Relaxed crystal structures

Be2BCN (P63/mmc), relaxed in HSE06:
{"group": "P6_3/mmc", "cell": {"a": 2.722, "c": 10.527}, "sites": [["Be", "4f", "1/3", "2/3", 0.0731], ["B", "2b", 0, 0, 0.25], ["C", "2c", "1/3", "2/3", 0.25], ["N", "2a", 0, 0, 0]]}

Be2BCN (P63/mmc), relaxed in HSE06:
{"group": "P6_3/mmc", "cell": {"a": 2.711, "c": 10.65}, "sites": [["Be", "4f", "1/3", "2/3", 0.0717], ["B", "2d", "2/3", "1/3", 0.25], ["C", "2c", "1/3", "2/3", 0.25], ["N", "2a", 0, 0, 0]]}

Be2BCN (R3m), relaxed in HSE06:
{"group": "R3m", "cell": {"a": 2.717, "c": 15.877}, "sites": [["Be", "3a", 0, 0, 0.3816], ["Be", "3a", 0, 0, 0.6182], ["B", "3a", 0, 0, 0.1653], ["C", "3a", 0, 0, 0.5], ["N", "3a", 0, 0, 0.0001]]}

Be5BCN3 (P-6m2), relaxed in HSE06:
{"group": "P-6m2", "cell": {"a": 2.762, "c": 10.2}, "sites": [["C", "1c", "1/3", "2/3", 0], ["B", "1e", "2/3", "1/3", 0], ["Be", "2h", "1/3", "2/3", 0.1863], ["N", "2g", 0, 0, 0.2601], ["Be", "2i", "2/3", "1/3", 0.3355], ["N", "1f", "2/3", "1/3", 0.5], ["Be", "1b", 0, 0, 0.5]]}

BeB2C2 (Imm2), relaxed in HSE06:
{"group": "Imm2", "cell": {"a": 5.402, "b": 6.171, "c": 4.668}, "sites": [["Be", "4d", 0, 0.2011, 0.99], ["C", "2a", 0, 0, 0.3361], ["B", "2a", 0, 0, 0.6702], ["C", "4c", 0.2419, 0, 0.8556], ["B", "4c", 0.2521, 0, 0.1879], ["C", "2b", 0, 0.5, 0.8659], ["B", "2b", 0, 0.5, 0.1976]]}

BeB2C2 (Cc), relaxed in HSE06:
{"group": "Cc", "cell": {"a": 7.129, "b": 5.378, "c": 4.67, "beta": 119.24}, "sites": [["Be", "4a", 0.203, 0.8631, 0.135], ["C", "4a", 0.0319, 0.8799, 0.3379], ["C", "4a", 0.996, 0.3714, 0.3228], ["B", "4a", 0.0022, 0.8739, 0.6473], ["B", "4a", 0.0041, 0.3769, 0.6644]]}

Be5BCN3 (P-6m2), relaxed in HSE06:
{"group": "P-6m2", "cell": {"a": 2.75, "c": 10.333}, "sites": [["C", "1c", "1/3", "2/3", 0], ["B", "1e", "2/3", "1/3", 0], ["Be", "2h", "1/3", "2/3", 0.1839], ["N", "2g", 0, 0, 0.2573], ["Be", "2i", "2/3", "1/3", 0.332], ["N", "1f", "2/3", "1/3", 0.5], ["Be", "1d", "1/3", "2/3", 0.5]]}
